Relaxed structures from a DFT study of these cases:
- an O vacancy with added 2 H near the interface of amorphous Al2O3 on bixbyite In2O3(001)
- an O vacancy near the interface of amorphous Al2O3 on bixbyite In2O3(001)

They can include metastable forms and reference structures, such as a clean host or a free molecule. Learned potentials proposed many of the starting structures, and made any amorphous part.

A periodic cell (Al44H2In48O137, charge +4), relaxed in r2SCAN:
231
Lattice="10.1571 0 0 0 10.1571 0 0 0 26.5713" pbc="T T T"
O 6.53 4.128 0.079
O 1.736 4.182 0.117
O 3.805 9.501 0.202
In 2.647 7.835 0.981
In 7.849 2.708 1.106
In 10.154 4.992 1.144
In 0.178 9.888 1.097
In 5.273 0.54 1.182
In 7.579 7.778 1.175
In 5.332 5.464 1.265
In 2.765 2.731 1.399
O 9.291 1.29 2.066
O 1.221 6.423 2.069
O 6.271 9.106 2.11
O 4.218 4.025 2.231
O 3.984 6.804 2.314
O 9.065 8.68 2.443
O 1.698 9.189 2.397
O 8.716 4.13 2.478
O 6.787 6.341 2.528
O 3.706 1.256 2.552
O 6.488 1.734 2.557
O 1.357 3.664 2.668
In 7.795 0.134 3.33
In 2.679 5.248 3.353
In 0.468 7.743 3.645
In 9.977 2.663 3.701
In 5.52 7.742 3.69
In 4.952 2.635 3.791
In 2.677 0.108 4.027
In 7.776 5.204 4.078
O 8.751 1.242 4.849
O 1.361 1.671 4.801
O 6.462 3.639 4.829
O 9.106 6.779 4.771
O 3.997 8.677 4.766
O 6.79 9.158 4.836
O 3.669 4.098 4.892
O 1.714 6.342 4.856
O 9.208 4.001 5.248
O 6.311 6.402 5.237
O 1.253 9.068 5.194
O 4.111 1.289 5.27
In 0.163 0.448 6.209
In 2.692 2.655 6.219
In 7.796 2.656 6.24
In 5.229 4.855 6.248
In 0.16 5.537 6.221
In 2.673 7.732 6.228
In 7.763 7.735 6.203
In 5.233 9.916 6.223
O 6.354 1.31 7.158
O 1.277 3.991 7.188
O 4.099 6.384 7.207
O 9.204 9.059 7.16
O 8.734 6.307 7.53
O 1.742 1.205 7.566
O 9.136 1.661 7.619
O 6.797 4.068 7.559
O 1.353 6.752 7.639
O 6.422 8.691 7.62
O 3.657 9.143 7.554
O 4.032 3.6 7.653
In 7.779 0.098 8.367
In 2.699 5.173 8.418
In 0.537 2.617 8.738
In 5.567 2.632 8.744
In 9.969 7.722 8.736
In 4.88 7.717 8.752
In 2.685 0.078 9.111
In 7.765 5.188 9.073
O 9.135 3.608 9.776
O 6.415 6.737 9.831
O 6.795 1.19 9.895
O 4.041 1.668 9.945
O 1.356 8.645 9.907
O 8.751 9.16 9.929
O 1.782 4.026 9.968
O 3.657 6.26 10.005
O 6.322 3.973 10.32
O 9.211 6.376 10.299
O 4.093 9.045 10.333
O 1.288 1.271 10.357
In 7.818 2.6 11.162
In 0.185 4.821 11.204
In 7.749 7.74 11.207
In 5.238 0.422 11.274
In 5.234 5.504 11.307
In 2.704 7.685 11.323
In 0.163 9.882 11.287
In 2.723 2.584 11.352
O 6.315 9.038 12.221
O 9.211 1.259 12.301
O 1.24 6.315 12.376
O 4.206 3.967 12.536
O 8.755 4.026 12.458
O 6.813 6.336 12.541
O 6.503 1.693 12.584
O 1.389 3.575 12.659
O 9.127 8.628 12.682
O 1.709 9.071 12.684
O 3.714 1.215 12.822
O 3.997 6.703 12.787
In 7.731 0.052 13.367
In 2.648 5.115 13.508
In 5.082 2.57 13.841
In 9.974 2.697 13.759
In 0.457 7.66 13.826
In 7.908 5.258 13.923
In 5.581 7.658 13.89
In 2.65 10.14 14.204
O 1.158 1.474 14.913
O 4.219 8.899 14.949
O 7.056 8.922 14.87
O 6.903 3.522 15.015
O 9.535 4.341 14.996
O 8.768 1.187 15.109
O 9.008 6.858 15.111
O 5.893 1.184 15.22
O 6.257 6.073 15.188
O 1.826 6.386 15.268
O 2.801 3.776 15.356
O 1.147 8.995 15.486
Al 7.338 1.97 15.787
Al 0.032 0.325 15.947
Al 8.095 8.168 16.002
Al 4.864 10.154 16
O 3.408 0.986 16.112
Al 2.217 2.243 16.276
Al 6.44 4.746 16.265
Al 9.658 5.484 16.332
Al 2.362 5.099 16.422
Al 1.659 7.635 16.712
O 9.164 9.312 16.921
O 5.183 3.965 17.063
O 0.821 4.551 17.161
O 0.756 1.312 17.342
O 8.044 4.998 17.295
O 0.063 6.95 17.306
O 7.223 7.626 17.412
O 5.562 9.803 17.548
O 7.41 1.951 17.553
O 2.825 6.351 17.59
O 2.643 3.078 17.992
H 0.013 2.339 18.192
O 1.539 8.817 18.193
Al 4.37 3.322 18.381
Al 9.776 8.284 18.403
Al 7.743 6.312 18.457
Al 6.427 0.775 18.634
Al 5.909 8.249 18.566
Al 1.055 0.305 18.732
Al 1.278 4.012 18.764
Al 8.111 2.923 18.878
O 9.92 2.967 18.97
O 4.2 8.016 19.069
O 5.01 1.872 19.287
Al 3.344 6.315 19.347
O 6.269 6.561 19.327
O 4.325 4.651 19.541
O 9.755 9.746 19.549
O 8.934 7.073 19.559
O 6.836 9.427 19.564
O 2.531 0.467 19.692
O 7.013 3.943 19.743
Al 2.811 8.846 19.71
O 7.609 1.51 19.977
O 1.908 4.994 20.059
O 2.091 7.392 20.329
Al 5.959 5.337 20.542
Al 3.926 1.223 20.646
Al 8.221 9.918 20.587
Al 6.459 2.601 20.96
O 4.294 6.266 21.197
Al 3.664 4.353 21.284
Al 8.538 6.866 21.322
O 3.052 2.606 21.383
H 0.017 0.687 21.491
Al 1.619 6.222 21.615
O 3.633 9.412 21.568
O 5.431 1.266 21.7
O 5.417 3.983 21.722
O 7.272 5.727 21.745
O 7.896 8.491 21.803
O 9.283 0.67 21.875
O 10.027 6.154 22.024
Al 3.996 7.677 22.209
O 7.596 2.838 22.318
O 2.425 4.764 22.524
O 1.493 1.004 22.75
Al 1.842 2.954 22.726
O 0.096 3.404 22.676
Al 9.048 2.16 22.894
O 2.383 7.424 22.889
Al 2.93 10.132 23.048
Al 6.788 4.332 23.095
Al 6.926 8.387 23.344
Al 9.894 5.044 23.435
Al 5.657 1.259 23.462
O 5.183 7.865 23.503
O 0.018 8.47 23.944
Al 0.462 10.146 23.873
O 6.887 10.139 23.897
O 4.086 0.77 24.072
O 8.338 4.714 24.143
O 5.934 2.833 24.15
O 6.013 5.49 24.168
O 9.361 1.183 24.442
O 1.931 3.154 24.493
O 7.862 7.422 24.46
O 2.119 9.581 24.546
O 0.883 5.829 24.576
Al 1.662 7.668 24.562
Al 4.817 6.504 24.965
Al 2.388 4.914 25.17
Al 7.893 0.428 25.315
Al 7.404 5.811 25.309
O 3.089 6.89 25.433
Al 9.357 7.816 25.435
O 4.122 4.724 25.564
Al 3.166 0.584 25.701
Al 5.236 3.333 25.66
Al 0.845 2.775 25.858
O 6.006 6.823 26.322
O 0.846 8.102 26.298
O 8.635 9.285 26.258
O 6.883 1.265 26.419
O 4.17 2.042 26.412
O 1.553 1.251 26.503
O 9.477 3.31 26.451
O 8.754 6.393 26.541

A periodic cell (Al44H2In48O137, charge +4), relaxed in r2SCAN:
231
Lattice="10.1571 0 0 0 10.1571 0 0 0 26.5713" pbc="T T T"
O 1.746 4.133 0.115
O 6.544 4.096 0.105
O 3.86 9.475 0.269
In 2.676 7.817 0.993
In 7.878 2.69 1.117
In 0.02 4.968 1.126
In 0.212 9.887 1.056
In 5.305 0.537 1.204
In 7.612 7.772 1.171
In 5.384 5.426 1.317
In 2.775 2.696 1.38
O 9.321 1.272 2.07
O 1.248 6.402 2.058
O 6.309 9.095 2.122
O 4.226 3.999 2.234
O 4.016 6.778 2.335
O 9.097 8.674 2.429
O 1.713 9.176 2.394
O 8.741 4.121 2.482
O 6.828 6.34 2.547
O 3.723 1.248 2.568
O 6.516 1.723 2.579
O 1.382 3.641 2.671
In 7.829 0.116 3.325
In 2.692 5.228 3.344
In 0.485 7.732 3.625
In 9.995 2.653 3.694
In 5.539 7.738 3.688
In 4.962 2.621 3.793
In 2.684 0.098 4.021
In 7.799 5.196 4.081
O 1.37 1.66 4.806
O 6.471 3.637 4.827
O 1.727 6.33 4.848
O 9.124 6.777 4.771
O 4.011 8.673 4.766
O 6.807 9.156 4.841
O 8.764 1.235 4.852
O 3.68 4.091 4.897
O 6.324 6.397 5.243
O 1.26 9.057 5.191
O 4.117 1.284 5.28
O 9.221 3.991 5.251
In 0.169 0.438 6.201
In 2.698 2.65 6.213
In 7.801 2.647 6.23
In 5.234 4.851 6.24
In 0.171 5.535 6.208
In 2.679 7.725 6.213
In 7.771 7.731 6.195
In 5.241 9.909 6.213
O 6.356 1.306 7.16
O 1.28 3.988 7.184
O 4.101 6.378 7.201
O 9.208 9.055 7.159
O 8.738 6.3 7.524
O 3.657 9.139 7.549
O 1.742 1.205 7.565
O 9.135 1.653 7.617
O 6.796 4.057 7.555
O 1.358 6.749 7.634
O 6.426 8.688 7.619
O 4.031 3.596 7.656
In 7.776 0.098 8.357
In 2.698 5.169 8.406
In 0.531 2.617 8.723
In 5.564 2.626 8.735
In 4.874 7.719 8.733
In 9.966 7.716 8.721
In 2.682 0.079 9.097
In 7.76 5.183 9.055
O 9.124 3.598 9.769
O 6.404 6.732 9.814
O 6.785 1.181 9.902
O 4.034 1.668 9.95
O 1.346 8.652 9.891
O 8.741 9.16 9.921
O 1.774 4.026 9.963
O 3.647 6.263 9.995
O 6.315 3.97 10.314
O 9.193 6.376 10.289
O 4.089 9.049 10.326
O 1.276 1.273 10.351
In 7.798 2.597 11.158
In 0.165 4.815 11.178
In 7.726 7.742 11.181
In 5.224 0.426 11.275
In 2.705 2.583 11.339
In 5.224 5.507 11.282
In 2.694 7.696 11.298
In 0.148 9.885 11.266
O 6.294 9.04 12.226
O 9.196 1.255 12.304
O 1.222 6.319 12.327
O 8.738 4.024 12.444
O 4.191 3.97 12.503
O 6.79 6.346 12.524
O 6.485 1.695 12.607
O 1.371 3.577 12.656
O 9.097 8.629 12.656
O 1.69 9.072 12.666
O 3.681 1.219 12.839
O 3.986 6.718 12.771
In 7.72 0.044 13.36
In 2.64 5.128 13.444
In 9.956 2.69 13.745
In 5.04 2.582 13.842
In 0.416 7.649 13.772
In 7.87 5.253 13.896
In 5.562 7.676 13.882
In 2.612 10.133 14.203
O 1.125 1.48 14.935
O 7.044 8.935 14.884
O 6.84 3.529 15.022
O 9.46 4.307 14.983
O 4.185 8.898 14.968
O 8.729 1.169 15.128
O 8.985 6.847 15.096
O 6.26 6.094 15.17
O 1.809 6.366 15.182
O 5.811 1.204 15.264
O 2.848 3.74 15.325
O 1.068 8.983 15.427
Al 7.292 1.972 15.771
Al 10.15 0.316 15.968
Al 8.069 8.149 16.011
Al 4.812 10.148 16.043
O 3.322 0.924 16.201
Al 2.197 2.256 16.274
Al 6.42 4.779 16.261
Al 2.375 5.094 16.337
Al 9.638 5.45 16.3
Al 1.64 7.617 16.62
O 9.133 9.294 16.984
O 5.12 4.104 17.081
O 0.845 4.495 17.055
O 8.038 4.977 17.321
O 0.059 6.889 17.264
O 0.756 1.291 17.373
O 7.18 7.588 17.407
O 7.379 1.989 17.536
O 2.809 6.37 17.483
O 5.546 9.81 17.588
O 2.632 3.059 18.023
O 1.498 8.768 18.052
H 10.141 2.289 18.266
Al 4.347 3.425 18.4
Al 9.856 8.237 18.359
Al 7.755 6.315 18.483
Al 1.374 0.244 18.597
Al 6.444 0.808 18.625
Al 5.926 8.251 18.599
Al 1.233 4.024 18.702
Al 8.084 3.011 18.823
O 9.882 3.012 18.94
O 4.215 7.948 19.093
Al 3.176 6.337 19.245
O 5.045 1.98 19.271
O 6.338 6.627 19.423
O 4.244 4.756 19.567
O 8.967 7.115 19.556
O 6.856 9.468 19.578
O 9.935 9.736 19.64
O 2.725 0.375 19.716
O 6.981 4.008 19.715
O 1.779 5.137 19.909
O 7.619 1.558 19.957
Al 3.104 8.826 20.079
O 2.049 7.477 20.333
H 0.227 9.456 20.454
Al 3.977 1.38 20.615
Al 5.934 5.409 20.602
Al 8.077 10.01 20.763
Al 6.462 2.662 20.923
O 3.031 2.664 21.334
Al 3.693 4.415 21.341
Al 8.501 6.868 21.33
O 4.348 6.257 21.358
Al 1.572 6.243 21.594
O 5.449 1.274 21.666
O 5.407 3.98 21.714
O 3.713 9.27 21.731
O 7.267 5.718 21.784
O 7.815 8.47 21.833
O 9.172 0.58 21.992
O 9.995 6.179 22.027
O 7.587 2.898 22.258
O 2.336 4.76 22.422
Al 4.009 7.574 22.441
O 0.076 3.403 22.615
O 1.516 0.948 22.738
Al 1.804 2.935 22.691
Al 9.01 2.178 22.819
O 2.346 7.329 22.912
Al 6.817 4.331 23.124
Al 2.93 10.12 23.127
Al 0.089 0.02 23.365
Al 9.919 5.037 23.437
Al 6.903 8.367 23.426
Al 5.66 1.274 23.454
O 5.191 7.827 23.689
O 0.068 8.544 23.923
O 6.853 10.128 23.922
O 4.067 0.902 24.045
O 6.002 2.829 24.154
O 8.368 4.696 24.152
O 6.049 5.474 24.207
O 9.32 1.242 24.4
O 1.9 3.187 24.45
O 7.916 7.407 24.465
O 0.872 5.832 24.598
Al 1.706 7.719 24.591
O 2.399 9.403 24.597
Al 4.837 6.433 25.056
Al 2.381 4.922 25.208
Al 7.91 0.463 25.309
Al 7.453 5.799 25.326
Al 9.402 7.842 25.423
O 4.133 4.667 25.541
O 3.086 6.812 25.487
Al 3.2 0.503 25.707
Al 5.265 3.289 25.673
Al 0.848 2.72 25.814
O 8.644 9.296 26.24
O 0.86 8.106 26.301
O 6.897 1.269 26.432
O 4.205 2.001 26.427
O 6.045 6.784 26.369
O 1.594 1.224 26.494
O 9.5 3.277 26.457
O 8.791 6.392 26.548

A periodic cell (Al44H2In48O137, charge +2), relaxed in r2SCAN:
231
Lattice="10.1571 0 0 0 10.1571 0 0 0 26.5713" pbc="T T T"
O 9.58 3.253 0.004
O 6.454 4.028 0.143
O 1.954 4.47 0.287
O 3.879 9.489 0.367
In 2.689 7.788 0.984
In 7.867 2.703 1.142
In 0.089 4.953 1.139
In 0.222 9.852 1.085
In 7.626 7.766 1.168
In 5.298 0.577 1.272
In 2.707 2.77 1.286
In 5.385 5.443 1.322
O 9.322 1.255 2.102
O 1.222 6.445 2.148
O 6.323 9.102 2.147
O 4.203 4.038 2.25
O 4.026 6.802 2.358
O 1.728 9.185 2.423
O 8.734 4.136 2.506
O 9.093 8.67 2.482
O 3.671 1.335 2.569
O 6.51 1.745 2.644
O 6.826 6.355 2.556
O 1.367 3.648 2.704
In 7.836 0.127 3.342
In 2.673 5.252 3.343
In 9.981 2.673 3.709
In 0.492 7.765 3.669
In 5.535 7.771 3.695
In 4.928 2.68 3.79
In 2.675 0.153 4.019
In 7.805 5.227 4.096
O 6.454 3.681 4.85
O 9.123 6.811 4.822
O 4.014 8.725 4.782
O 8.754 1.267 4.886
O 1.359 1.704 4.852
O 3.667 4.141 4.93
O 1.741 6.359 4.9
O 6.805 9.193 4.873
O 1.262 9.107 5.227
O 4.108 1.335 5.299
O 9.221 4.029 5.285
O 6.328 6.441 5.261
In 0.166 0.491 6.238
In 2.695 2.704 6.242
In 7.789 2.691 6.247
In 0.174 5.582 6.241
In 2.684 7.775 6.236
In 7.769 7.777 6.225
In 5.24 9.964 6.225
In 5.231 4.9 6.26
O 6.349 1.357 7.195
O 1.281 4.045 7.237
O 4.11 6.435 7.227
O 9.202 9.112 7.198
O 1.732 1.275 7.606
O 6.807 4.118 7.579
O 8.746 6.356 7.571
O 6.426 8.745 7.644
O 3.656 9.201 7.569
O 9.128 1.719 7.659
O 4.031 3.658 7.696
O 1.358 6.811 7.675
In 7.771 0.155 8.404
In 2.697 5.235 8.452
In 0.516 2.69 8.772
In 5.579 2.694 8.775
In 4.88 7.787 8.761
In 9.965 7.776 8.768
In 2.691 0.159 9.121
In 7.782 5.239 9.097
O 6.805 1.265 9.943
O 9.138 3.664 9.866
O 6.428 6.814 9.852
O 1.343 8.745 9.915
O 4.03 1.734 9.965
O 1.741 4.117 10.027
O 3.654 6.36 10.004
O 8.735 9.207 9.962
O 6.367 4.05 10.327
O 4.098 9.139 10.341
O 1.263 1.356 10.389
O 9.213 6.43 10.351
In 7.808 2.69 11.245
In 5.223 0.518 11.311
In 0.168 4.882 11.302
In 5.264 5.597 11.286
In 2.696 7.805 11.309
In 7.743 7.779 11.272
In 0.134 9.967 11.306
In 2.688 2.671 11.367
O 6.295 9.118 12.24
O 4.156 4.035 12.271
O 9.195 1.331 12.382
O 1.268 6.412 12.372
O 6.457 1.798 12.622
O 8.782 4.085 12.604
O 6.817 6.35 12.613
O 4.027 6.875 12.736
O 9.107 8.723 12.685
O 1.691 9.177 12.696
O 1.421 3.648 12.834
O 3.633 1.319 12.882
In 7.69 0.116 13.424
In 2.769 5.271 13.432
In 4.969 2.745 13.813
In 0.429 7.744 13.812
In 9.997 2.678 13.876
In 5.541 7.761 13.914
In 7.889 5.267 14.108
In 2.572 0.07 14.284
O 7.059 8.903 14.853
O 4.111 4.606 14.96
O 9.089 6.807 15.026
O 4.149 9.013 15.043
O 5.771 1.218 15.144
O 1.028 1.369 15.101
O 6.683 3.567 15.055
O 8.65 1.119 15.237
O 9.392 4.152 15.253
O 1.756 6.183 15.286
O 6.319 6.262 15.3
O 1.166 8.877 15.514
Al 7.2 1.984 15.765
Al 7.958 7.924 15.935
Al 10.089 0.128 16.094
Al 4.74 0.166 16.073
Al 5.847 4.767 16.112
Al 0.328 5.233 16.057
O 3.315 1.193 16.26
O 1.655 3.894 16.368
Al 3.127 4.907 16.427
Al 1.867 2.091 16.704
Al 1.738 7.43 16.732
O 9.12 8.967 16.888
O 4.598 4.054 17.252
O 7.321 4.879 17.35
O 0.244 6.489 17.362
O 7.017 7.652 17.414
O 0.528 1.086 17.545
O 7.159 2.055 17.532
O 3.094 6.327 17.526
O 5.582 9.982 17.548
H 9.688 2.588 17.748
O 1.417 8.56 18.126
O 9.539 3.422 18.257
Al 7.733 3.496 18.357
Al 7.394 6.281 18.392
Al 9.796 8.077 18.352
O 2.326 2.713 18.478
Al 5.837 8.456 18.491
Al 6.459 0.864 18.736
Al 4.027 3.186 18.66
O 4.178 8.221 19.008
H 0.867 5.518 19.222
O 5.876 6.42 19.245
Al 0.711 0.631 19.317
Al 3.872 6.41 19.343
O 4.944 1.816 19.433
Al 0.858 3.255 19.415
O 8.727 6.903 19.441
Al 2.566 8.685 19.439
O 6.767 9.451 19.616
O 9.665 9.464 19.624
O 6.792 3.931 19.745
O 3.902 4.566 19.762
O 2.398 0.227 19.868
O 1.012 4.91 19.968
O 7.71 1.485 20.052
O 2.291 7.119 20.217
Al 5.987 5.363 20.741
Al 8.191 9.813 20.683
Al 3.934 0.953 20.823
Al 6.454 2.569 20.961
O 4.519 6.377 21.264
Al 8.584 6.805 21.285
Al 9.185 2.237 21.48
O 3.102 2.431 21.549
Al 3.752 4.137 21.497
Al 1.637 6.207 21.61
O 5.54 1.218 21.768
O 5.454 3.954 21.836
O 7.372 5.673 21.754
O 7.853 8.372 21.811
O 3.753 9.491 21.816
O 9.171 0.527 21.99
O 7.732 2.936 22.125
O 10.062 6.208 22.053
Al 4.05 7.734 22.277
O 0.107 3.377 22.352
O 2.358 4.697 22.353
Al 1.748 2.822 22.757
O 2.422 7.356 22.839
O 1.478 0.974 22.955
Al 2.931 0.013 23.233
Al 6.992 4.184 23.19
Al 10.141 0.097 23.414
Al 10.008 4.947 23.396
Al 6.958 8.304 23.402
Al 5.741 1.182 23.521
O 5.24 7.758 23.592
O 0.126 8.599 23.961
O 6.924 10.034 24.004
O 4.104 0.955 24.137
O 6.184 2.732 24.195
O 8.492 4.659 24.19
O 6.176 5.395 24.193
O 1.561 3.265 24.498
O 0.91 5.897 24.536
O 7.987 7.378 24.456
Al 1.774 7.71 24.549
O 2.531 9.343 24.672
O 9.485 1.101 24.772
Al 4.864 6.352 24.924
O 4.084 4.563 25.166
Al 2.327 4.928 25.231
Al 7.534 5.806 25.297
Al 7.942 0.381 25.407
Al 9.474 7.801 25.42
O 3.151 6.793 25.479
Al 0.464 2.309 25.57
Al 5.25 3.278 25.593
Al 3.236 0.488 25.774
O 6.045 6.721 26.317
O 0.905 8.085 26.328
O 8.635 9.173 26.322
O 1.603 1.216 26.49
O 6.941 1.19 26.534
O 4.219 2.024 26.451
O 8.823 6.354 26.564

A periodic cell (Al44H2In48O137, charge +2), relaxed in r2SCAN:
231
Lattice="10.1571 0 0 0 10.1571 0 0 0 26.5713" pbc="T T T"
O 1.572 1.218 0.026
O 6.464 4.082 0.087
O 1.839 4.353 0.133
O 3.817 9.515 0.257
In 2.672 7.792 0.942
In 7.821 2.71 1.118
In 0.064 4.95 1.091
In 0.189 9.835 1.094
In 5.256 0.57 1.202
In 7.581 7.758 1.162
In 2.689 2.79 1.275
In 5.336 5.462 1.287
O 9.28 1.255 2.072
O 1.208 6.432 2.102
O 6.273 9.111 2.115
O 4.178 4.047 2.216
O 3.993 6.815 2.338
O 1.714 9.167 2.4
O 3.657 1.329 2.529
O 8.708 4.137 2.478
O 6.782 6.352 2.538
O 9.058 8.665 2.47
O 6.468 1.75 2.581
O 1.338 3.67 2.668
In 7.795 0.137 3.317
In 2.647 5.263 3.331
In 0.472 7.755 3.644
In 9.953 2.683 3.681
In 5.504 7.775 3.683
In 4.904 2.679 3.761
In 2.651 0.157 3.994
In 7.779 5.23 4.072
O 1.335 1.712 4.815
O 6.428 3.679 4.82
O 9.095 6.814 4.796
O 3.985 8.732 4.763
O 6.774 9.2 4.845
O 8.722 1.277 4.855
O 3.645 4.143 4.897
O 1.712 6.368 4.876
O 6.305 6.445 5.24
O 1.234 9.115 5.197
O 4.083 1.34 5.267
O 9.195 4.035 5.259
In 0.139 0.499 6.212
In 2.67 2.71 6.22
In 7.763 2.7 6.229
In 5.206 4.905 6.24
In 0.143 5.589 6.224
In 2.654 7.787 6.22
In 7.745 7.787 6.206
In 5.213 9.974 6.21
O 6.322 1.367 7.181
O 1.257 4.054 7.205
O 4.084 6.445 7.2
O 9.175 9.123 7.174
O 8.72 6.367 7.549
O 3.63 9.211 7.548
O 1.706 1.282 7.576
O 9.103 1.728 7.633
O 6.784 4.129 7.554
O 1.329 6.822 7.65
O 6.401 8.756 7.62
O 4.009 3.665 7.669
In 7.743 0.17 8.393
In 2.674 5.247 8.432
In 4.854 7.799 8.744
In 0.49 2.703 8.75
In 5.557 2.708 8.767
In 9.941 7.79 8.753
In 2.669 0.171 9.101
In 7.757 5.252 9.08
O 6.404 6.832 9.836
O 6.781 1.281 9.943
O 4.009 1.738 9.939
O 9.108 3.668 9.85
O 1.321 8.761 9.895
O 8.713 9.226 9.938
O 1.712 4.129 9.988
O 3.63 6.381 9.977
O 6.352 4.069 10.303
O 9.181 6.445 10.327
O 4.083 9.158 10.323
O 1.242 1.369 10.359
In 5.193 0.538 11.32
In 2.673 2.683 11.336
In 7.774 2.712 11.252
In 0.132 4.888 11.273
In 5.242 5.614 11.272
In 2.682 7.826 11.294
In 7.716 7.805 11.256
In 0.114 9.993 11.29
O 4.14 4.036 12.192
O 6.271 9.139 12.247
O 1.236 6.432 12.324
O 9.173 1.358 12.377
O 6.428 1.822 12.647
O 8.744 4.113 12.601
O 6.794 6.386 12.604
O 4.008 6.886 12.723
O 9.086 8.756 12.651
O 1.68 9.201 12.678
O 1.365 3.648 12.763
O 3.624 1.33 12.875
In 7.675 0.132 13.418
In 2.721 5.264 13.352
In 4.937 2.77 13.847
In 0.412 7.765 13.779
In 9.978 2.71 13.877
In 5.53 7.761 13.927
In 7.878 5.324 14.098
In 2.573 0.086 14.278
O 3.897 4.409 14.831
O 7.03 8.948 14.882
O 9.014 6.926 14.963
O 4.135 9.008 15.048
O 1.059 1.428 15.114
O 6.753 3.564 15.108
O 8.682 1.136 15.228
O 5.774 1.238 15.216
O 9.415 4.231 15.234
O 1.73 6.224 15.228
O 6.185 6.174 15.265
O 1.14 8.927 15.476
Al 7.233 1.975 15.792
Al 8.041 8.073 15.963
Al 4.754 0.133 16.105
Al 10.133 0.209 16.115
Al 0.379 5.241 16.079
Al 6.073 4.758 16.244
O 3.335 1.176 16.29
O 1.643 3.911 16.401
Al 3.163 4.854 16.368
Al 1.92 2.128 16.711
Al 1.722 7.454 16.657
O 9.165 9.084 16.963
O 4.694 4.054 17.134
O 0.195 6.585 17.273
O 7.482 4.884 17.423
O 7.086 7.62 17.364
O 2.965 6.222 17.518
O 0.574 1.192 17.583
O 7.302 2.032 17.58
O 5.562 9.892 17.597
H 9.96 2.748 17.955
O 1.521 8.599 18.048
Al 7.914 3.48 18.411
Al 7.628 6.347 18.4
Al 9.934 8.131 18.377
O 2.494 2.8 18.468
O 9.738 3.572 18.468
Al 4.22 3.193 18.589
Al 5.869 8.29 18.563
Al 6.518 0.796 18.706
O 4.171 8.002 19.014
Al 0.797 0.763 19.356
O 5.077 1.815 19.41
Al 3.409 6.261 19.352
O 6.237 6.592 19.403
Al 2.638 8.746 19.398
O 8.924 6.972 19.465
Al 1.194 3.445 19.558
O 4.307 4.603 19.631
O 6.848 9.41 19.575
O 9.806 9.541 19.68
O 2.517 0.306 19.76
O 6.926 3.869 19.761
O 7.823 1.412 20.15
O 1.911 4.861 20.301
O 2.117 7.307 20.271
Al 5.957 5.315 20.6
Al 8.258 9.756 20.613
Al 3.954 1.021 20.765
Al 6.467 2.554 20.963
O 4.298 6.254 21.234
Al 8.578 6.777 21.26
O 3.109 2.524 21.422
Al 3.692 4.3 21.421
Al 9.212 2.256 21.483
Al 1.672 6.191 21.648
O 7.324 5.664 21.735
O 3.764 9.469 21.72
O 5.522 1.215 21.768
O 5.443 3.949 21.785
O 7.903 8.373 21.791
O 10.064 6.123 21.988
O 9.147 0.508 22.22
O 7.735 2.893 22.173
Al 4.025 7.716 22.198
O 0.14 3.399 22.354
O 1.528 0.953 22.713
Al 1.805 2.823 22.714
O 2.503 4.661 22.733
H 8.347 0.505 22.799
O 2.415 7.404 22.871
Al 6.907 4.241 23.106
Al 2.953 10.13 23.137
Al 9.927 4.949 23.365
Al 6.965 8.288 23.352
Al 5.728 1.187 23.519
O 5.239 7.795 23.487
Al 0.353 10.132 23.68
O 0.037 8.43 23.932
O 7.029 10.084 23.907
O 4.138 0.76 24.141
O 6.078 2.761 24.158
O 8.412 4.67 24.154
O 6.085 5.407 24.175
O 1.63 3.021 24.496
O 0.887 5.81 24.516
O 7.902 7.355 24.467
Al 1.709 7.67 24.567
O 2.112 9.58 24.574
O 9.594 1.012 24.843
Al 4.81 6.413 24.92
Al 2.275 4.713 25.029
O 4.046 4.66 25.292
Al 7.449 5.761 25.304
Al 7.979 0.361 25.407
Al 9.401 7.739 25.428
O 3.178 7.015 25.452
Al 5.219 3.345 25.571
Al 3.151 0.559 25.743
Al 0.469 2.308 25.652
O 6.004 6.751 26.308
O 0.853 8.055 26.305
O 8.598 9.138 26.322
O 4.174 2.062 26.381
O 6.92 1.187 26.468
O 9.49 3.259 26.522
O 8.771 6.325 26.554
